Relaxed surfaces of Pd2SbSi (P21/m)

Miller indices refer to the conventional cell with roughly a = 5.8 Å, b = 3.7 Å, c = 6.5 Å, beta = 90.5°. A slab's termination, or an adsorbate's site, needn't be the most stable one. Unless it was free, the lattice is the bulk crystal's, which may come from another functional.

A (001) slab (8 Pd, 4 Sb and 4 Si atoms), relaxed in r2SCAN:
16
Lattice="3.7917 0 0 0 5.6329 0 0 0 26.5624" pbc="T T F"
Sb 2.844 3.799 7.289
Pd 0.948 5.566 8.385
Pd 0.948 2.723 8.942
Si 2.844 1.128 9.315
Si 0.948 4.49 10.491
Pd 2.844 2.817 11.14
Pd 2.844 5.594 11.563
Sb 0.948 1.606 12.721
Sb 2.844 4.027 13.841
Pd 0.948 0.039 14.999
Pd 0.948 2.816 15.422
Si 2.844 1.143 16.071
Si 0.948 4.505 17.247
Pd 2.844 2.91 17.621
Pd 2.844 0.067 18.178
Sb 0.948 1.834 19.273
